Relaxed point defects in Ca4Li4Sb3As (Pmn21)

Each is one defect in a periodic cell, named by the atoms that it adds and removes. Nearby atoms may have rearranged, and its site needn't be the most stable one. Unless it was free, the lattice is the bulk crystal's, which may come from another functional.

One As vacancy (As7Ca32Li32Sb24, charge +3), relaxed in r2SCAN+rVV10:
95
Lattice="9.0904 8.1702 -7.5204 9.0904 -8.1702 -7.5204 -9.0904 8.1702 -7.5204" pbc="T T T"
Sb 6.841 9.446 -20.481
Ca 9.09 7.669 -18.95
Ca 6.797 4.436 -18.772
Ca 11.384 4.436 -18.772
Li 6.664 9.52 -17.724
Sb 4.555 2.854 -17.07
As 9.09 2.868 -17.067
Sb 13.625 2.855 -17.07
Sb 4.573 11.06 -17.084
Sb 2.264 6.914 -16.771
Sb 6.832 6.946 -16.788
Li 9.09 5.399 -16.342
Li 4.555 5.542 -16.052
Ca 9.091 0.532 -15.162
Ca 4.545 0.409 -15.127
Ca 13.636 0.408 -15.126
Ca 4.539 8.58 -15.13
Ca 2.256 3.732 -15.037
Ca 6.858 3.718 -15.01
Ca 11.322 3.718 -15.009
Ca 2.228 11.872 -15.001
Li 2.351 6.697 -13.901
Li 6.678 6.658 -13.852
As 4.567 5.316 -13.325
Sb 9.09 5.347 -13.323
Sb 0 13.455 -13.348
Sb 0 5.292 -13.248
Sb 6.83 1.246 -13.012
Sb 11.351 1.247 -13.011
Sb 2.25 1.276 -12.961
Sb -2.268 9.41 -13.012
Sb 2.269 9.41 -13.012
Sb 6.823 9.431 -13.035
Li 0.001 2.664 -12.692
Li 4.582 2.698 -12.535
Li 13.599 2.697 -12.535
Li 4.525 10.865 -12.447
Li 9.091 2.645 -12.265
Li 0 10.79 -12.286
Ca 4.604 -0.499 -11.411
Ca 13.575 -0.499 -11.41
Ca 9.09 -0.426 -11.382
Ca -2.503 4.564 -11.383
Ca 2.503 4.563 -11.383
Ca 0 7.76 -11.353
Ca 4.553 7.765 -11.394
Ca 9.09 7.784 -11.318
Ca 6.801 -3.74 -11.201
Ca 11.381 -3.739 -11.201
Ca 6.803 4.474 -11.241
Ca 11.379 4.474 -11.24
Li 2.426 1.35 -10.205
Li 6.911 1.491 -10.125
Li 11.269 1.491 -10.125
Li -2.182 9.661 -10.124
Li 2.181 9.661 -10.123
Li 6.904 9.673 -10.109
Sb 4.517 2.889 -9.564
As 9.09 -5.299 -9.526
As 9.09 2.881 -9.548
Sb 6.825 -1.256 -9.251
Sb 2.256 -1.223 -9.267
Sb -6.818 6.948 -9.242
Sb -2.281 6.886 -9.245
Sb 2.28 6.885 -9.245
Sb 6.817 6.948 -9.242
Li 9.09 -2.714 -8.735
Li 9.09 5.455 -8.75
Li 4.534 -2.628 -8.532
Li -4.598 5.575 -8.546
Li 4.597 5.574 -8.545
Li -0.001 5.7 -8.546
Ca 9.091 -7.747 -7.666
Ca 4.552 0.41 -7.609
Ca 9.091 0.472 -7.649
Ca 6.834 -4.439 -7.516
Ca 6.862 3.702 -7.481
Ca 0.001 0.104 -7.418
Ca -2.504 3.831 -7.299
Ca 2.503 3.831 -7.299
Li 6.741 -1.473 -6.382
Li -6.743 6.671 -6.352
Li 6.744 6.672 -6.352
Li 2.413 -1.512 -6.332
Li -2.336 6.72 -6.345
Li 2.336 6.72 -6.344
Sb 0 5.229 -5.854
As 4.524 -2.855 -5.805
As -4.559 5.311 -5.757
As 4.56 5.312 -5.758
Sb 2.268 1.261 -5.514
Li 4.566 2.696 -4.928
Li 0 2.618 -4.777
Ca 4.535 -0.404 -3.874
Li 2.186 1.504 -2.589

One Li vacancy (As8Ca32Li31Sb24, charge -1), relaxed in r2SCAN+rVV10:
95
Lattice="9.0904 8.1702 -7.5204 9.0904 -8.1702 -7.5204 -9.0904 8.1702 -7.5204" pbc="T T T"
Sb 6.8 9.428 -20.538
Ca 9.09 7.952 -18.913
Ca 6.781 4.47 -18.76
Ca 11.401 4.47 -18.76
Li 6.888 9.639 -17.589
Sb 4.549 2.86 -17.071
Sb 13.631 2.86 -17.071
Sb 4.555 11.032 -17.076
As 9.09 2.868 -17.047
Sb 2.283 6.926 -16.785
Sb 6.814 6.922 -16.771
Li 9.09 5.464 -16.294
Li 4.541 5.529 -16.024
Ca 9.091 0.429 -15.169
Ca 4.555 0.4 -15.127
Ca 13.628 0.4 -15.127
Ca 4.544 8.576 -15.13
Ca 2.218 3.708 -14.991
Ca 6.854 3.721 -15.006
Ca 11.325 3.721 -15.005
Ca 2.236 11.897 -14.997
Li 2.374 6.676 -13.868
Li 6.72 6.668 -13.871
Sb 0 5.404 -13.393
As 4.541 5.293 -13.292
Sb 9.091 5.317 -13.309
Sb 0 13.519 -13.289
Sb 2.292 1.257 -13.017
Sb 6.834 1.252 -13.019
Sb 11.349 1.252 -13.019
Sb -2.273 9.43 -13.011
Sb 2.275 9.429 -13.012
Sb 6.814 9.401 -12.991
Li 4.54 2.721 -12.505
Li 13.641 2.722 -12.505
Li 4.546 10.878 -12.492
Li 9.091 2.644 -12.263
Li 0.001 10.819 -12.269
Ca 4.54 -0.426 -11.409
Ca 9.09 -0.395 -11.362
Ca 13.64 -0.426 -11.408
Ca 4.525 7.686 -11.394
Ca -0.001 7.752 -11.385
Ca -2.098 4.283 -11.289
Ca 2.1 4.283 -11.289
Ca 9.09 7.764 -11.345
Ca 6.774 -3.714 -11.237
Ca 11.408 -3.714 -11.237
Ca 6.77 4.454 -11.239
Ca 11.412 4.455 -11.238
Li 2.201 1.469 -10.069
Li 6.901 1.499 -10.108
Li 11.279 1.499 -10.108
Li -2.185 9.658 -10.117
Li 2.184 9.659 -10.117
Li 6.893 9.658 -10.106
Sb 4.535 2.862 -9.556
As 9.09 -5.312 -9.532
As 9.09 2.866 -9.515
As 0 2.824 -9.413
Sb 2.275 -1.247 -9.25
Sb 6.806 -1.244 -9.265
Sb -2.263 6.884 -9.275
Sb 2.262 6.885 -9.275
Sb -6.812 6.918 -9.246
Sb 6.811 6.917 -9.247
Li 9.09 -2.711 -8.77
Li 0 5.436 -8.712
Li 9.09 5.464 -8.728
Li 4.548 -2.641 -8.504
Li -4.532 5.521 -8.519
Li 4.531 5.521 -8.519
Ca 9.091 -7.704 -7.599
Ca 0.001 0.415 -7.609
Ca 4.548 0.406 -7.609
Ca 9.091 0.405 -7.615
Ca 6.871 -4.462 -7.47
Ca -2.232 3.7 -7.468
Ca 2.231 3.699 -7.468
Ca 6.853 3.727 -7.477
Li 2.371 -1.503 -6.351
Li -2.355 6.667 -6.359
Li 2.356 6.666 -6.359
Li 6.718 -1.493 -6.347
Li -6.721 6.695 -6.339
Li 6.722 6.695 -6.339
As 4.55 -2.878 -5.772
As -4.54 5.297 -5.764
Sb 0 5.313 -5.768
As 4.541 5.297 -5.764
Sb 2.278 1.23 -5.472
Li 4.546 2.708 -4.971
Li 0.001 2.63 -4.743
Ca 4.564 -0.485 -3.874
Li 2.196 1.489 -2.586

Li in place of one Ca atom (As8Ca31Li33Sb24, charge -1), relaxed in r2SCAN+rVV10:
96
Lattice="9.0904 8.1702 -7.5204 9.0904 -8.1702 -7.5204 -9.0904 8.1702 -7.5204" pbc="T T T"
Sb 6.823 9.404 -20.542
Ca 9.094 7.751 -18.896
Ca 6.802 4.427 -18.748
Ca 11.383 4.428 -18.749
Li 6.907 9.67 -17.648
Sb 4.56 2.844 -17.076
Sb 13.625 2.844 -17.076
Sb 4.55 11.024 -17.081
As 9.093 2.936 -17.009
Sb 2.279 6.911 -16.772
Sb 6.815 6.925 -16.777
Li 9.093 5.477 -16.248
Li 4.552 5.524 -16.03
Ca 9.092 0.421 -15.221
Ca 4.565 0.393 -15.141
Ca 13.618 0.392 -15.141
Ca 4.538 8.576 -15.126
Ca 2.238 3.715 -14.999
Ca 6.873 3.701 -15.014
Ca 11.313 3.7 -15.015
Ca 2.236 11.863 -14.996
Li 6.734 6.67 -13.876
Li 2.353 6.676 -13.844
Sb 0.004 5.31 -13.312
As 4.551 5.3 -13.288
Sb 9.094 5.309 -13.304
Sb 0.003 13.461 -13.316
Sb 2.272 1.234 -13.021
Sb 6.83 1.243 -13.016
Sb 11.355 1.244 -13.015
Sb -2.272 9.404 -13.016
Sb 2.277 9.404 -13.017
Sb 6.827 9.419 -13.018
Li 4.542 2.711 -12.506
Li 13.644 2.712 -12.506
Li 4.541 10.877 -12.51
Li 0.003 2.64 -12.275
Li 9.093 2.631 -12.267
Li 0.003 10.666 -12.19
Li 0.004 7.528 -11.481
Ca 4.549 -0.446 -11.4
Ca 9.094 -0.409 -11.365
Ca 13.639 -0.446 -11.4
Ca 4.539 7.737 -11.389
Ca 9.094 7.767 -11.366
Ca 6.772 -3.724 -11.24
Ca 11.414 -3.724 -11.242
Ca 6.779 4.449 -11.238
Ca 11.407 4.449 -11.24
Ca -2.291 4.487 -11.241
Ca 2.296 4.487 -11.242
Li -2.07 9.586 -10.178
Li 2.073 9.586 -10.178
Li 2.186 1.5 -10.127
Li 6.909 1.486 -10.11
Li 11.275 1.486 -10.11
Li 6.901 9.662 -10.112
Sb 4.545 2.854 -9.56
As 9.093 -5.315 -9.525
As 0.002 2.863 -9.531
As 9.093 2.852 -9.523
Sb 6.818 -1.258 -9.251
Sb 2.281 -1.246 -9.256
Sb -6.814 6.915 -9.256
Sb -2.271 6.91 -9.255
Sb 2.277 6.909 -9.256
Sb 6.82 6.916 -9.256
Li 0.002 5.471 -8.807
Li 9.093 -2.723 -8.734
Li 9.093 5.442 -8.744
Li 4.544 -2.646 -8.509
Li -4.541 5.527 -8.512
Li 4.546 5.527 -8.512
Ca 9.091 -7.74 -7.642
Ca 0.001 0.444 -7.643
Ca 4.555 0.406 -7.605
Ca 9.092 0.403 -7.582
Ca 6.857 -4.453 -7.476
Ca -2.226 3.728 -7.495
Ca 2.23 3.728 -7.497
Ca 6.86 3.694 -7.475
Li 2.364 -1.5 -6.356
Li -6.726 6.66 -6.356
Li -2.351 6.671 -6.365
Li 2.357 6.671 -6.365
Li 6.734 6.661 -6.355
Li 6.747 -1.492 -6.321
As 4.545 -2.869 -5.767
As -4.542 5.298 -5.763
Sb 0.003 5.302 -5.786
As 4.547 5.299 -5.763
Sb 2.268 1.249 -5.497
Li 4.555 2.707 -4.99
Li 0.003 2.637 -4.745
Ca 4.559 -0.433 -3.868
Li 2.192 1.492 -2.592
